Relaxed surfaces of ScRhP (P-62m)

Miller indices refer to the conventional cell with roughly a = 6.4 Å, c = 3.8 Å. A slab's termination, or an adsorbate's site, needn't be the most stable one. Unless it was free, the lattice is the bulk crystal's, which may come from another functional.

A (11-21) slab (15 P, 15 Rh and 15 Sc atoms), relaxed in r2SCAN with the first 15 atoms held:
45
Lattice="7.4525 0 0 -0.7867 7.4109 0 0 0 25.946" pbc="T T F"
Sc 4.09 1.076 10.938
Sc 0.638 4.181 10.938
P 6.666 1.887 11.137
P 1.173 6.828 11.137
Rh 3.237 3.599 12.356
P 4.899 5.447 12.363
Sc 1.344 1.494 12.761
Rh 5.983 0.426 12.98
Rh -0.208 5.995 12.98
Sc 6.05 3.255 13.391
Sc 2.598 6.36 13.391
P 3.919 1.596 13.59
P 1.173 4.066 13.59
P 0.193 0.215 14.816
Rh 5.197 5.777 14.809
P 1.34 1.489 7.457
Rh 6.433 7.152 7.842
Sc 4.227 4.7 7.95
Rh 3.514 1.865 8.342
Rh 1.483 3.691 8.342
Sc 6.338 2.167 8.44
Sc 1.486 6.531 8.44
P 6.791 4.773 8.503
P 4.029 7.257 8.503
Rh 1.236 1.374 9.925
P 2.983 3.317 10.007
Sc 6.045 6.721 10.315
Rh 5.317 3.845 10.466
Rh 3.262 5.693 10.466
Sc 3.249 3.613 15.261
Rh 2.526 0.76 15.472
Rh 0.489 2.592 15.472
Sc 5.356 1.079 15.828
Sc 0.508 5.44 15.828
P 5.844 3.761 15.999
P 3.123 6.209 15.999
Rh 0.425 0.472 17.237
P 2.072 2.304 17.456
Rh 4.388 2.793 17.672
Rh 2.315 4.658 17.672
Sc 5.102 5.673 17.754
Sc 3.187 0.032 18.236
Sc -0.305 3.173 18.236
P 5.728 0.876 18.458
P 0.266 5.788 18.458

A (20-21) slab (15 P, 15 Rh and 15 Sc atoms), relaxed in r2SCAN with the first 16 atoms held:
45
Lattice="6.3981 0 0 3.199 9.4404 0 0 0 25.3676" pbc="T T F"
Rh 5.603 2.286 10.808
Sc 3.718 4.641 10.815
P 6.398 4.641 10.815
Rh 5.603 6.996 10.821
P 3.199 2.01 11.188
Sc 7.738 9.098 11.178
Rh 7.988 6.188 11.936
P 6.398 0.926 12.684
Sc 1.34 3.279 12.694
Rh 2.404 0.65 13.064
Rh 5.603 5.38 13.051
Sc 3.718 7.735 13.058
P 6.398 7.735 13.058
Sc 4.539 2.751 13.421
P 3.199 5.104 13.431
Rh 7.988 9.282 14.179
Rh 1.565 0.343 7.898
P 3.207 4.416 8.186
Sc 4.385 6.841 8.207
Sc 3.682 1.73 8.536
P 6.301 1.818 8.478
Rh 5.508 4.145 8.769
P 6.425 8.379 8.814
Rh 8.748 8.83 8.796
Sc 7.685 6.054 8.894
Rh 1.565 3.166 9.651
Sc 1.311 0.242 10.416
P 3.19 7.29 10.478
P 6.388 3.978 14.937
Sc 7.69 6.362 14.937
Sc 0.517 1.342 15.305
P 3.285 1.375 15.26
Rh 2.393 3.783 15.292
Rh 5.605 8.488 15.317
P 3.192 8.143 15.635
Sc 4.503 5.77 15.769
Rh 4.763 2.91 16.479
Sc 7.696 9.345 17.203
Rh 2.314 1.806 17.269
Rh 2.391 6.531 17.277
P 6.381 7.005 17.283
P 3.12 4.215 17.579
Sc 6.917 4.238 17.559
P 6.386 1.61 17.93
Sc 4.383 8.643 17.861

A (10-11) slab (12 P, 12 Rh and 12 Sc atoms), relaxed in r2SCAN with the first 14 atoms held:
36
Lattice="6.3981 0 0 3.199 6.731 0 0 0 27.2286" pbc="T T F"
Rh 5.603 1.036 11.378
P 3.199 0.649 11.645
Sc 3.718 3.255 12.169
P 6.398 3.255 12.169
P 3.199 5.86 12.693
Rh 5.603 5.473 12.96
Sc 1.34 1.344 13.487
Rh 7.988 4.34 13.742
Sc 4.539 0.604 13.997
Rh 5.603 3.206 14.524
P 3.199 2.819 14.79
Sc 3.718 5.424 15.315
P 6.398 5.424 15.315
P 6.398 1.299 15.839
Rh 1.639 0.251 7.828
Sc 7.756 3.109 7.888
P 6.367 5.228 8.418
Rh 8.764 5.737 8.548
P 6.342 1.184 8.963
Sc 3.699 1.082 9.053
P 3.26 3.696 9.525
Rh 5.612 3.292 9.81
Sc 4.535 5.936 10.322
Rh 1.587 2.228 10.675
Sc 7.726 5.158 10.829
Rh 2.394 0.873 16.075
Sc 7.73 3.524 16.616
Rh 7.979 6.534 16.928
Sc 4.503 2.652 17.193
Rh 5.604 5.348 17.624
P 3.262 4.931 17.976
Sc 0.633 0.783 18.333
P 3.376 0.642 18.764
Rh 2.373 2.719 18.819
P 6.341 3.322 18.955
Sc 7.709 5.277 19.581
